Relaxed point defects in Ga2AlAsTe3 (Pc)

Each is one defect in a periodic cell, named by the atoms that it adds and removes. Nearby atoms may have rearranged, and its site needn't be the most stable one. Unless it was free, the lattice is the bulk crystal's, which may come from another functional.

One interstitial As atom (Al8As9Ga16Te24, charge +2, atomic moments summing to 0.5 μB), loosely relaxed in r2SCAN+rVV10:
57
Lattice="4.7792 -8.2565 6.7381 4.7792 8.2565 6.7381 -4.7223 0 13.4363" pbc="T T T"
Ga 2.33 -1.135 3.354
As 2.423 -5.156 5.933
As 2.452 3.105 5.935
Te 2.635 -0.997 6.012
Ga 1.132 1.136 6.702
Ga 4.71 -5.41 6.787
Al 1.293 -3.146 6.814
Ga 4.789 3.13 6.753
Te 4.764 7.279 9.126
As 1.257 -3.119 9.29
As 1.306 5.127 9.3
Te 4.746 -5.393 9.409
Te 1.395 1.022 9.354
Te 4.762 2.881 9.365
Te 4.663 -0.833 9.583
Ga 3.576 -3.176 10.12
Ga -0.044 -1.136 10.062
Ga 3.663 5.194 10.094
Al 0.104 3.181 10.202
Te -3.548 0.886 12.441
Te 3.566 -7.316 12.462
Te 3.564 0.95 12.479
As 0.164 -5.072 12.66
Te 3.582 -2.898 12.744
Te 0.266 -0.982 12.706
As 0.143 3.132 12.679
Te 3.576 5.356 12.728
Te 7.45 -0.988 12.816
Ga 2.526 -5.208 13.446
Ga -1.188 1.168 13.401
Al -1.079 -3.121 13.517
Ga 5.912 1.128 13.452
Ga 2.5 3.054 13.45
Al 6.092 -3.152 13.562
Te 2.421 -0.896 15.804
Te 2.398 7.298 15.793
As -1.102 -3.101 15.995
As -1.065 5.131 16.038
Te 2.384 -5.338 16.089
Te -0.935 1.001 16.06
Te 6.22 1.01 16.099
Te 2.378 2.901 16.118
Ga 1.28 -3.013 16.577
Ga 4.781 -1.158 16.772
Ga 1.316 5.223 16.81
Al -2.241 3.144 16.897
Al 4.882 3.151 16.921
Te 1.351 1.149 18.997
Te 1.324 -3.268 19.285
Te 5.07 -0.998 19.427
Te 1.196 5.383 19.446
Ga 3.715 1.194 20.162
Al 3.776 -3.135 20.306
As 1.315 -0.975 20.721
Te 3.899 1.024 22.822
Ga 2.501 -1.139 23.605
Al 2.541 3.158 23.627

One interstitial As atom (Al8As9Ga16Te24, charge -2, atomic moments summing to 0.5 μB), loosely relaxed in r2SCAN+rVV10:
57
Lattice="4.7792 -8.2565 6.7381 4.7792 8.2565 6.7381 -4.7223 0 13.4363" pbc="T T T"
Al 2.124 3.487 3.351
As 2.394 3.171 5.846
As 2.462 -5.14 5.903
Te 2.636 -0.976 6.016
Ga 1.145 1.185 6.656
Al 1.299 -3.146 6.807
Te 4.759 7.188 9.109
Te 4.749 -6.153 9.202
As 5.157 -3.144 9.19
As 1.237 -3.084 9.269
Te 4.916 -0.521 9.316
Te 1.439 1.049 9.328
Te 4.75 2.774 9.304
As 1.288 5.152 9.287
Ga -0.032 -1.11 10.013
Ga 3.691 5.076 10.043
Al 0.105 3.191 10.162
Ga 3.302 -3.98 10.401
Te -3.5 0.876 12.238
Te 3.546 -7.272 12.469
Te 3.516 1.001 12.484
As 0.097 -5.107 12.623
As 0.088 3.147 12.648
Te 0.228 -0.983 12.681
Te 3.578 5.352 12.681
Te 7.409 -0.991 12.767
Te 3.485 -2.815 12.86
Ga 2.464 -5.152 13.446
Ga 5.907 1.148 13.391
Ga -1.242 1.157 13.414
Al -1.086 -3.137 13.532
Al 6.01 -3.136 13.544
Ga 2.45 3.105 13.455
Te 2.415 7.277 15.713
Te 2.298 -0.906 15.865
As -1.077 -3.071 16.013
As -0.976 5.212 16.015
Te 2.401 -5.356 16.075
Te 6.141 1.002 16.066
Te -0.988 1.153 16.063
Te 2.36 2.925 16.08
Ga 4.693 -1.141 16.73
Ga 1.305 -3.063 16.835
Ga -2.344 -1.059 16.764
Ga 1.355 5.241 16.792
Al 4.872 3.203 16.873
Te 1.197 0.979 19.085
Te 4.978 -0.978 19.396
Te 1.158 -3.003 19.489
Te 1.185 5.355 19.451
Ga 0.114 -5.394 20.13
Ga 3.531 1.19 20.122
Ga 0.053 3.044 20.071
Al 3.7 -3.124 20.282
Te 4.01 1.149 22.758
Ga 2.559 -1.01 23.499
Al 2.523 3.183 23.591

One interstitial Ga atom (Al8As8Ga17Te24, charge +3), relaxed in r2SCAN+rVV10:
57
Lattice="4.7792 -8.2565 6.7381 4.7792 8.2565 6.7381 -4.7223 0 13.4363" pbc="T T T"
Al 2.44 3.136 3.448
As 2.413 -5.166 5.924
Te 2.366 -0.993 5.896
As 2.428 3.139 5.929
Ga 4.716 -5.334 6.779
Ga 1.029 1.288 6.773
Ga 4.75 3.131 6.781
Al 1.21 -3.248 6.852
Ga 4.841 -0.946 6.859
Te 4.686 7.3 9.15
As 1.236 -3.121 9.309
As 1.268 5.134 9.289
Te 4.712 -5.42 9.399
Te 4.71 -0.903 9.435
Te 1.413 1.009 9.377
Te 4.711 2.853 9.387
Ga 3.56 -3.193 10.123
Ga -0.079 -1.133 10.058
Ga 3.625 5.17 10.095
Al 7.213 3.144 10.183
Al 0.077 3.174 10.17
Te 3.523 -7.266 12.437
Te 3.507 0.962 12.497
As 0.078 -5.129 12.641
As 0.083 3.128 12.649
Te 3.52 -2.858 12.731
Te 0.229 -1.004 12.701
Te 3.527 5.377 12.733
Te 7.38 -0.983 12.759
Ga 2.446 -5.179 13.448
Ga 5.866 1.136 13.446
Ga -1.229 1.15 13.375
Ga 2.438 3.077 13.437
Al -1.12 -3.152 13.488
Al 6.031 -3.134 13.55
Te 2.385 -0.91 15.782
Te 2.373 7.305 15.781
As -1.108 -3.148 15.969
Te -0.942 1.007 16.032
As -1.068 5.11 16.031
Te 2.345 -5.353 16.091
Te 6.207 0.997 16.091
Te 2.356 2.929 16.082
Ga 1.271 -3.018 16.612
Ga -2.399 -1.15 16.576
Ga 4.738 -1.152 16.761
Ga 1.309 5.229 16.806
Al 4.855 3.129 16.9
Te 1.198 -7.291 19.134
Te 1.247 1.063 19.07
Te 1.282 -3.111 19.35
Te 5.057 -0.995 19.425
Te 1.152 5.367 19.445
Ga 3.652 1.131 20.184
Al 3.79 -3.129 20.312
Te 3.869 1.008 22.813
Ga 2.515 -1.162 23.561

One interstitial Ga atom (Al8As8Ga17Te24, charge +1), loosely relaxed in r2SCAN+rVV10:
57
Lattice="4.7792 -8.2565 6.7381 4.7792 8.2565 6.7381 -4.7223 0 13.4363" pbc="T T T"
Ga 2.322 -1.152 3.363
Al 2.445 3.122 3.458
As 2.398 -5.167 5.92
As 2.43 3.108 5.937
Te 2.628 -0.985 6.02
Ga 4.731 -5.375 6.703
Ga 1.106 1.136 6.69
Al 1.279 -3.143 6.792
Te 4.75 7.268 9.138
Te 4.729 -5.399 9.343
As 1.252 -3.113 9.267
Te 1.365 1.017 9.347
As 1.271 5.117 9.308
Te 4.667 -0.903 9.436
Te 4.727 2.87 9.357
Ga -0.068 -1.145 10.05
Ga 3.592 -3.167 10.079
Ga 3.639 5.178 10.087
Ga 7.154 -1.183 10.243
Al 0.058 3.17 10.204
Te 3.543 -7.295 12.432
Te -3.57 0.868 12.424
Te 3.483 0.999 12.486
As 0.146 -5.02 12.628
Te 3.566 -2.887 12.711
Te 0.237 -0.975 12.7
As 0.058 3.191 12.684
Te 3.557 5.385 12.714
Te 7.388 -0.978 12.871
Ga 2.509 -5.185 13.426
Ga -1.218 1.181 13.387
Ga 2.433 3.11 13.444
Al -1.121 -3.098 13.513
Ga 5.836 1.155 13.45
Al 6.052 -3.165 13.573
Te 2.376 -0.964 15.807
Te 2.371 7.269 15.781
As -1.119 -3.12 15.987
Te 2.353 -5.381 16.057
Te -0.957 0.986 16.053
Te 6.167 1.026 16.09
Te 2.349 2.909 16.081
As -1.104 5.111 16.051
Ga 1.257 -3.083 16.66
Ga 4.741 -1.158 16.763
Ga 1.275 5.201 16.808
Al 4.845 3.178 16.889
Te 1.283 1.084 19.04
Te 1.154 -3.144 19.318
Te 5.047 -0.986 19.406
Te 1.151 5.368 19.444
Ga 3.697 1.253 20.089
Ga 0.062 3.091 20.176
Al 3.637 -3.067 20.302
Ga 1.83 -0.887 20.878
Te 3.824 0.994 22.794
Al 2.504 3.147 23.614

One interstitial Ga atom (Al8As8Ga17Te24, charge +2, atomic moments summing to 0.6 μB), relaxed in r2SCAN+rVV10:
57
Lattice="4.7792 -8.2565 6.7381 4.7792 8.2565 6.7381 -4.7223 0 13.4363" pbc="T T T"
Al 2.438 3.141 3.437
As 2.414 -5.164 5.919
Te 2.456 -0.995 5.929
As 2.422 3.14 5.918
Ga 4.735 -5.345 6.735
Ga 1.059 1.238 6.729
Ga 4.764 3.16 6.736
Al 1.235 -3.217 6.834
Te 4.72 7.283 9.113
As 1.232 -3.134 9.298
Te 4.716 2.867 9.346
As 1.269 5.132 9.287
Te 4.718 -5.406 9.365
Te 1.381 1.018 9.352
Te 4.632 -0.896 9.6
Ga -0.077 -1.142 10.049
Ga 3.551 -3.208 10.137
Ga 7.176 -1.169 10.137
Ga 3.634 5.18 10.079
Al 7.212 3.138 10.177
Al 0.07 3.181 10.186
Te 3.531 -7.285 12.431
Te -3.589 0.893 12.433
Te 3.512 0.982 12.479
As 0.085 -5.126 12.651
Te 3.508 -2.91 12.748
Te 0.226 -1.001 12.693
As 0.107 3.133 12.657
Te 3.543 5.384 12.709
Te 7.393 -0.992 12.774
Ga 5.871 1.128 13.43
Ga -1.224 1.161 13.366
Ga 2.453 -5.219 13.476
Al -1.113 -3.149 13.497
Al 6.027 -3.137 13.548
Ga 2.47 3.088 13.466
Te 2.369 -0.922 15.806
Te 2.374 7.3 15.767
As -1.105 -3.146 15.979
Te -0.951 1.004 16.028
As -1.092 5.124 16.015
Te 2.34 -5.378 16.116
Te 6.174 1.005 16.081
Te 2.337 2.927 16.109
Ga 1.273 -3.049 16.638
Ga -2.389 -1.152 16.639
Ga 4.732 -1.159 16.765
Ga 1.285 5.237 16.808
Al 4.838 3.138 16.915
Te 1.259 1.175 18.953
Te 1.271 -3.138 19.334
Te 5.013 -1.002 19.427
Te 1.164 5.409 19.445
Ga 3.609 1.154 20.15
Al 3.758 -3.154 20.29
Ga 0.272 -0.857 20.404
Te 3.823 0.987 22.79

One interstitial Al atom (Al9As8Ga16Te24, charge +3), relaxed in r2SCAN+rVV10:
57
Lattice="4.7792 -8.2565 6.7381 4.7792 8.2565 6.7381 -4.7223 0 13.4363" pbc="T T T"
As 2.445 -5.164 5.934
Te 2.4 -0.994 5.915
As 2.459 3.142 5.94
Ga 4.747 -5.329 6.792
Ga 1.058 1.291 6.786
Ga 4.781 3.146 6.793
Al 1.239 -3.251 6.866
Te 4.727 7.298 9.154
As 1.265 -3.121 9.323
As 1.305 5.134 9.302
Te 4.746 -5.421 9.41
Te 4.74 -0.915 9.439
Te 1.444 1.009 9.388
Te 4.742 2.853 9.397
Ga 3.587 -3.2 10.138
Ga -0.048 -1.132 10.076
Ga 3.663 5.172 10.104
Al 0.111 3.175 10.184
Te 3.556 -7.263 12.446
Te 3.542 0.974 12.495
As 0.11 -5.127 12.653
Te 3.552 -2.853 12.743
Te 0.266 -0.997 12.718
As 0.118 3.132 12.662
Te 3.561 5.385 12.741
Te 7.411 -0.982 12.767
Ga -1.195 1.156 13.39
Ga 2.476 3.083 13.445
Ga 2.478 -5.174 13.455
Al -1.083 -3.148 13.502
Ga 5.897 1.137 13.457
Al 6.062 -3.132 13.561
Te 2.42 -0.905 15.796
Te 2.404 7.305 15.798
As -1.07 -3.146 15.983
Te -0.901 1.008 16.047
As -1.037 5.115 16.045
Te 2.383 -5.354 16.098
Te 6.237 0.995 16.101
Te 2.389 2.924 16.087
Ga 1.312 -3.02 16.617
Ga -2.361 -1.148 16.587
Ga 4.772 -1.153 16.775
Ga 1.341 5.224 16.815
Al -2.248 3.136 16.895
Al 4.885 3.127 16.912
Te 1.283 1.075 19.095
Te 1.231 -7.288 19.153
Te 1.318 -3.106 19.359
Te 5.094 -0.995 19.437
Te 1.191 5.376 19.453
Ga 3.693 1.129 20.199
Al 3.826 -3.127 20.327
Al 0.152 -0.947 20.299
Te 3.908 1.013 22.829
Ga 2.547 -1.154 23.572
Al 2.522 3.146 23.629

Te in place of one Ga atom (Al8As8Ga15Te25, charge +1), relaxed in r2SCAN+rVV10:
56
Lattice="4.7792 -8.2565 6.7381 4.7792 8.2565 6.7381 -4.7223 0 13.4363" pbc="T T T"
Ga 2.267 -1.176 3.313
Al 2.435 3.124 3.479
Te 2.575 -1.016 5.979
As 2.528 3.141 5.954
Ga 1.22 1.186 6.698
Al 1.236 -3.14 6.847
Te 4.677 -1.088 9.103
Te 4.663 7.179 9.13
As 1.258 -3.158 9.318
Te 1.374 1.007 9.337
Te 4.739 2.83 9.338
As 1.255 5.105 9.325
Te 4.614 -5.578 9.61
Ga -0.048 -1.172 10.053
Ga 7.047 -1.173 10.06
Ga 3.615 5.086 10.13
Ga 3.612 -3.162 10.159
Al 0.035 3.148 10.182
Te 3.658 -7.095 12.295
Te 3.516 1.047 12.369
Te -3.605 0.495 12.573
As 7.072 3.076 12.626
As 0.082 -5.126 12.663
Te 0.298 -1 12.704
Te 7.32 -1.02 12.727
As 0 3.132 12.663
Te 3.546 -2.839 12.78
Te 3.52 5.366 12.751
Ga -1.239 1.088 13.4
Ga 2.428 -5.121 13.496
Al -1.076 -3.127 13.525
Ga 5.823 1.07 13.454
Ga 2.385 3.077 13.471
Al 6.051 -3.192 13.586
Te 2.451 -0.921 15.672
Te 2.408 7.312 15.761
As -1.08 -3.11 16.009
As -1.141 5.124 15.983
Te -0.976 0.97 16.073
Te 6.144 1.007 16.08
Te 2.293 2.897 16.113
Te 2.29 -5.333 16.153
Ga 1.248 5.232 16.733
Ga 1.305 -2.926 16.773
Ga 4.723 -1.163 16.809
Al 4.803 3.147 16.914
Te 1.23 0.978 19.187
Te 1.288 -2.347 19.342
Te 5.121 -0.958 19.449
Te 1.219 5.446 19.389
Te 0.21 -5.163 19.993
Ga 0.207 3.117 20.149
Al 3.672 -3.059 20.229
Ga 3.589 1.135 20.166
Te 3.837 0.961 22.832
Al 2.513 3.14 23.562

As in place of one Ga atom (Al8As9Ga15Te24, charge +2), relaxed in r2SCAN+rVV10:
56
Lattice="4.7792 -8.2565 6.7381 4.7792 8.2565 6.7381 -4.7223 0 13.4363" pbc="T T T"
Ga 2.303 -1.185 3.301
Al 2.416 3.108 3.528
As 2.471 -5.141 5.949
Te 2.625 -1.006 5.953
As 2.51 3.153 5.991
Ga 1.246 1.167 6.698
As 4.822 -5.07 6.867
Al 1.297 -3.122 6.853
Te 4.713 -1.155 8.999
Te 4.736 7.222 9.041
As 1.241 -3.141 9.328
Te 1.388 0.959 9.331
As 1.278 5.118 9.322
Te 4.717 2.851 9.411
Te 4.557 -5.579 9.693
Ga -0.085 -1.177 10.071
Ga 7.043 -1.186 10.058
Al 0.084 3.132 10.144
Ga 3.642 5.175 10.122
Ga 3.568 -3.085 10.217
Te 3.725 -7.055 12.153
Te 3.606 1.039 12.394
As 0.08 -5.133 12.623
As 0.084 3.129 12.626
Te 0.226 -0.955 12.721
Te 7.37 -1.015 12.705
Te 3.524 -2.774 12.831
Te 3.575 5.427 12.773
Ga 2.443 -5.103 13.39
Ga -1.25 1.181 13.406
Ga 2.46 3.099 13.432
Al -1.099 -3.14 13.487
Ga 5.929 1.105 13.453
Al 6.049 -3.147 13.587
Te 2.345 -0.979 15.881
Te 2.3 7.314 15.95
Te 2.379 -5.448 16.001
As -1.109 -3.153 15.965
As -1.167 5.087 15.998
Te -0.993 0.991 16.053
Te 6.129 0.97 16.093
Te 2.316 2.859 16.053
Ga 1.269 -3.153 16.665
Ga 4.71 -1.203 16.823
Ga 1.213 5.135 16.784
Al 4.806 3.134 16.885
Te 1.122 -7.149 19.125
Te 1.186 1.018 19.168
Te 1.219 -2.804 19.28
Te 1.186 5.415 19.414
Te 5.049 -0.986 19.463
Ga 3.547 1.147 20.123
Al 3.693 -3.145 20.249
Ga 0.162 3.12 20.224
Te 3.789 0.959 22.778
Al 2.519 3.125 23.599

As in place of one Ga atom (Al8As9Ga15Te24, charge +1, atomic moments summing to 0.6 μB), relaxed in r2SCAN+rVV10:
56
Lattice="4.7792 -8.2565 6.7381 4.7792 8.2565 6.7381 -4.7223 0 13.4363" pbc="T T T"
Ga 2.297 -1.178 3.313
Al 2.418 3.125 3.491
As 2.442 -5.163 5.939
Te 2.598 -1.009 5.97
As 2.48 3.139 5.965
Ga 1.187 1.161 6.705
As 4.828 -5.086 6.848
Al 1.284 -3.148 6.842
Te 4.708 -1.105 9.035
Te 4.724 7.222 9.064
As 1.256 -3.145 9.319
Te 1.409 0.978 9.348
As 1.271 5.117 9.317
Te 4.733 2.855 9.388
Te 4.612 -5.54 9.643
Ga -0.065 -1.168 10.051
Ga 7.052 -1.182 10.053
Ga 3.636 5.158 10.11
Ga 3.607 -3.12 10.16
Al 0.077 3.135 10.16
Te 3.618 -7.201 12.356
Te 3.58 1.029 12.389
As 0.079 -5.126 12.643
As 0.069 3.132 12.642
Te 0.223 -0.968 12.708
Te 7.344 -1.019 12.711
Te 3.523 -2.837 12.782
Te 3.562 5.381 12.753
Ga 2.443 -5.155 13.433
Ga -1.254 1.169 13.412
Ga 2.444 3.076 13.445
Al -1.105 -3.138 13.503
Ga 5.899 1.108 13.453
Al 6.034 -3.164 13.577
Te 2.398 -0.951 15.763
Te 2.346 7.304 15.859
As -1.091 -3.134 15.983
As -1.141 5.104 15.987
Te 2.356 -5.399 16.065
Te -0.976 0.987 16.064
Te 6.159 0.986 16.094
Te 2.325 2.867 16.078
Ga 1.3 -3.064 16.684
Ga 4.717 -1.176 16.804
Ga 1.237 5.169 16.766
Al 4.823 3.139 16.9
Te 1.117 -7.236 19.182
Te 1.186 1.016 19.18
Te 1.254 -2.7 19.279
Te 5.053 -0.97 19.45
Te 1.183 5.419 19.403
Ga 3.547 1.154 20.136
Al 3.685 -3.12 20.234
Ga 0.134 3.121 20.194
Te 3.808 0.965 22.794
Al 2.526 3.136 23.604

Ga in place of one Te atom (Al8As8Ga17Te23, charge +1), relaxed in r2SCAN+rVV10:
56
Lattice="4.7792 -8.2565 6.7381 4.7792 8.2565 6.7381 -4.7223 0 13.4363" pbc="T T T"
Ga 2.279 -1.131 3.307
Al 2.422 3.172 3.453
As 2.408 3.101 5.94
As 2.427 -5.146 5.952
Te 2.48 -1.019 5.977
Ga 1.065 1.161 6.715
Ga 4.77 -5.306 6.785
Al 1.187 -3.185 6.803
Ga 4.73 2.994 6.807
Ga 5.168 -1.129 8.421
Te 4.691 7.285 9.131
As 1.273 5.131 9.248
As 1.211 -3.114 9.263
Te 4.669 -5.239 9.409
Te 1.414 0.98 9.358
Te 4.728 2.818 9.442
Ga 3.64 -2.766 9.735
Ga -0.09 -1.153 10.031
Ga 3.617 5.165 10.091
Al 0.101 3.166 10.165
Te 3.48 -7.271 12.529
Te 3.576 -2.802 12.511
Te 3.527 0.913 12.525
As 0.046 -5.133 12.643
Te 7.333 -0.981 12.611
Te 0.187 -1.025 12.699
As 0.089 3.099 12.654
Te 3.473 5.332 12.732
Ga 2.455 -5.084 13.369
Ga -1.236 1.138 13.423
Ga 5.904 1.133 13.442
Al -1.13 -3.165 13.548
Al 6.019 -3.122 13.484
Ga 2.43 3.022 13.47
Te 2.379 -0.916 15.822
Te 2.327 7.296 15.845
As -1.115 -3.098 16.036
Te 2.378 -5.233 16.058
Te -0.978 1.013 16.088
Te 6.214 0.997 16.1
Te 2.346 2.871 16.148
As -1.053 5.128 16.052
Ga 1.245 -2.961 16.805
Ga 4.745 -1.16 16.777
Ga 1.291 5.177 16.821
Al 4.866 3.142 16.9
Te 1.205 -7.319 19.167
Te 4.988 -1.028 19.443
Te 1.143 5.24 19.476
Te 1.177 -2.962 19.597
Te 1.055 0.655 19.634
Ga 3.598 1.131 20.232
Al 3.726 -3.193 20.334
Te 3.985 1.092 22.846
Ga 2.413 -1.038 23.352
Al 2.528 3.152 23.647

Ga in place of one Te atom (Al8As8Ga17Te23, charge -1), loosely relaxed in r2SCAN+rVV10:
56
Lattice="4.7792 -8.2565 6.7381 4.7792 8.2565 6.7381 -4.7223 0 13.4363" pbc="T T T"
Al 2.384 3.098 3.499
As 2.464 -5.165 5.972
Te 2.626 -1.013 5.975
As 2.551 3.161 5.98
Ga 1.192 1.194 6.591
Al 1.286 -3.172 6.833
Ga 4.695 -5.555 7.188
Te 4.793 7.28 9.043
Te 4.691 -1.037 9.136
As 1.267 -3.088 9.314
Te 1.351 0.993 9.256
As 1.29 5.143 9.295
Te 4.722 2.895 9.422
Ga 4.768 -5.252 9.674
Ga -0.083 -1.167 10.048
Ga 7.062 -1.194 10.042
Ga 3.661 5.225 10.087
Ga 3.647 -3.191 10.168
Al 7.213 3.132 10.24
Al 0.09 3.157 10.15
Te 3.775 -6.904 11.889
Te 3.448 0.997 12.461
As 0.118 -5.141 12.622
As 0.063 3.127 12.638
Te 0.234 -1 12.709
Te 7.345 -0.974 12.708
Te 3.571 5.449 12.731
Te 3.539 -2.727 12.836
Ga 2.527 -5.087 13.344
Ga 5.835 1.177 13.342
Ga -1.271 1.133 13.412
Ga 2.431 3.141 13.413
Al -1.067 -3.169 13.529
Al 6.051 -3.142 13.547
Te 2.336 7.29 15.847
Te 2.405 -5.443 15.984
As -1.083 -3.179 16.019
Te 2.287 -1.043 16.02
Te 6.107 1.008 16.014
As -1.112 5.08 16.032
Te -0.915 0.981 16.059
Te 2.345 2.901 16.052
Ga -2.358 -1.171 16.754
Ga 4.71 -1.175 16.803
Ga 1.241 5.182 16.801
Ga 1.254 -3.213 16.923
Al 4.843 3.191 16.874
Te 1.186 -7.316 19.117
Te 1.191 0.966 19.198
Te 5.003 -1.023 19.463
Te 1.209 5.361 19.455
Te 1.094 -3.159 19.578
Ga 3.562 1.146 20.13
Ga 0.157 3.064 20.23
Al 3.618 -3.177 20.284
Te 3.794 0.989 22.794

Ga in place of one Te atom (Al8As8Ga17Te23, charge -3), loosely relaxed in r2SCAN+rVV10:
56
Lattice="4.7792 -8.2565 6.7381 4.7792 8.2565 6.7381 -4.7223 0 13.4363" pbc="T T T"
As 2.465 -5.12 5.962
As 2.322 3.197 5.951
Te 2.538 -1.014 6.052
Ga 1.099 1.163 6.68
Al 1.253 -3.147 6.834
Te 4.827 -0.961 9.109
Te 4.835 7.22 9.11
Te 4.806 2.797 9.194
As 1.264 -3.124 9.31
As 1.264 5.127 9.334
Te 4.715 -5.334 9.373
Te 1.376 0.996 9.356
Ga 3.71 5.113 9.949
Ga 3.651 -3.045 10.053
Ga -0.077 -1.172 10.083
Ga 7.17 -1.122 10.154
Al 0.076 3.151 10.206
Te 3.571 1.036 12.424
Te 3.502 -7.248 12.477
Te -3.328 1.019 12.614
Te 3.6 5.395 12.587
Te 3.51 -2.835 12.701
Te 0.188 -1.024 12.711
As 0.104 3.13 12.669
Te 7.367 -1.002 12.824
Ga 2.477 3.17 13.349
Ga 2.359 -5.138 13.395
Al -1.088 -3.191 13.523
Ga 5.91 1.173 13.456
Al 5.97 -3.113 13.611
Ga -0.998 1.203 13.899
Te 2.397 7.214 15.722
Te 2.363 -1.037 15.771
As -1.122 -3.173 16.016
Te 2.417 2.914 15.964
As -1.123 5.131 16.028
Te 2.377 -5.37 16.058
Te 6.164 0.992 16.115
Ga -0.979 1.032 16.334
Ga -2.23 -1.01 16.728
Ga 1.229 -3.108 16.791
Ga 1.257 5.163 16.757
Ga 4.695 -1.167 16.856
Al -2.236 3.065 16.896
Al 4.862 3.167 16.964
Te 0.838 1.045 18.455
Te 1.18 -2.88 19.44
As 4.761 3.039 19.419
Te 1.178 5.321 19.395
Te 4.856 -0.939 19.48
Ga 0.009 2.983 19.938
Ga 0.133 -5.212 20.17
Al 3.7 -3.146 20.273
Ga 3.015 1.14 20.33
Te 3.996 0.963 23.111
Al 2.549 3.075 23.643

Ga in place of one Te atom (Al8As8Ga17Te23, charge -2, atomic moments summing to 0.5 μB), loosely relaxed in r2SCAN+rVV10:
56
Lattice="4.7792 -8.2565 6.7381 4.7792 8.2565 6.7381 -4.7223 0 13.4363" pbc="T T T"
Te 0.073 -1.009 2.39
As 2.464 -5.119 5.958
Te 2.55 -1.018 6.043
As 2.381 3.189 5.97
Ga 1.124 1.161 6.689
Al 1.247 -3.147 6.828
Te 4.756 -0.995 9.1
As 1.261 -3.16 9.304
Te 4.739 2.837 9.326
As 1.258 5.137 9.311
Te 4.804 -5.386 9.382
Te 1.385 0.993 9.356
Ga 3.675 5.182 10.017
Ga 3.653 -3.115 10.054
Ga -0.056 -1.187 10.081
Ga 7.097 -1.16 10.113
Al 7.229 3.119 10.21
Al 0.072 3.153 10.189
Te -3.459 1.028 12.442
Te 3.537 -7.255 12.459
Te 3.546 1.016 12.468
As 0.058 3.121 12.648
Te 3.509 -2.859 12.698
Te 0.186 -1.021 12.706
Te 3.557 5.391 12.661
Te 7.379 -0.983 12.772
Ga 2.403 -5.168 13.417
Ga 5.906 1.178 13.436
Ga 2.417 3.139 13.38
Al -1.104 -3.163 13.538
Al 5.992 -3.111 13.582
Ga -1.172 1.169 13.79
Te 2.305 -0.997 15.808
Te 2.396 7.236 15.771
As -1.111 -3.178 16.021
Te 2.324 2.879 16.01
As -1.102 5.149 16.029
Te 2.364 -5.388 16.059
Te 6.169 0.991 16.097
Ga -0.941 1.015 16.255
Ga -2.19 -1.024 16.732
Ga 1.238 -3.117 16.797
Ga 4.679 -1.161 16.788
Ga 1.261 5.183 16.794
Al -2.128 3.075 16.92
Al 4.814 3.137 16.908
Te 1.036 1.051 18.884
Te 1.171 -2.876 19.439
Te 4.935 -0.974 19.44
As 4.791 3.09 19.387
Te 1.167 5.379 19.436
Ga 3.35 1.134 20.142
Ga 0.03 3.075 20.111
Ga 0.13 -5.214 20.178
Al 3.681 -3.158 20.273
Te 3.832 0.978 22.835

Al in place of one Te atom (Al9As8Ga16Te23, charge +1), relaxed in r2SCAN+rVV10:
56
Lattice="4.7792 -8.2565 6.7381 4.7792 8.2565 6.7381 -4.7223 0 13.4363" pbc="T T T"
Ga 2.299 -1.137 3.325
Al 2.423 3.168 3.451
As 2.409 3.105 5.942
As 2.424 -5.151 5.96
Te 2.499 -1.019 6.029
Ga 1.066 1.175 6.735
Ga 4.757 -5.331 6.809
Al 1.185 -3.199 6.831
Ga 4.728 3.02 6.813
Al 5.107 -1.146 8.193
As 1.278 5.13 9.248
Te 4.702 7.282 9.173
As 1.222 -3.126 9.286
Te 4.666 -5.249 9.427
Te 1.413 0.98 9.374
Te 4.735 2.805 9.443
Ga 3.67 -2.74 9.71
Ga -0.09 -1.166 10.036
Ga 3.619 5.15 10.103
Al 0.102 3.171 10.172
Te 3.484 -7.279 12.546
Te 3.585 -2.803 12.496
Te 3.518 0.922 12.532
As 0.058 -5.128 12.647
Te 7.31 -0.977 12.566
Te 0.193 -1.024 12.704
As 0.087 3.102 12.661
Te 3.476 5.333 12.741
Ga 2.47 -5.076 13.365
Ga -1.237 1.135 13.426
Ga 5.9 1.124 13.443
Al 6.021 -3.113 13.48
Ga 2.425 3.025 13.487
Al -1.127 -3.162 13.552
Te 2.389 -0.91 15.809
Te 2.326 7.295 15.851
As -1.109 -3.103 16.043
Te 2.382 -5.235 16.059
Te -0.97 1.007 16.093
Te 6.215 0.99 16.103
As -1.075 5.141 16.066
Te 2.337 2.879 16.163
Ga 1.257 -2.956 16.781
Ga 4.748 -1.164 16.779
Ga 1.271 5.188 16.834
Al 4.864 3.136 16.904
Te 1.206 -7.317 19.161
Te 5.001 -1.032 19.447
Te 1.143 5.264 19.491
Te 1.188 -2.99 19.592
Te 1.087 0.704 19.583
Ga 3.628 1.136 20.243
Al 3.739 -3.191 20.355
Te 3.967 1.071 22.854
Ga 2.298 -1.037 23.285
Al 2.536 3.144 23.654
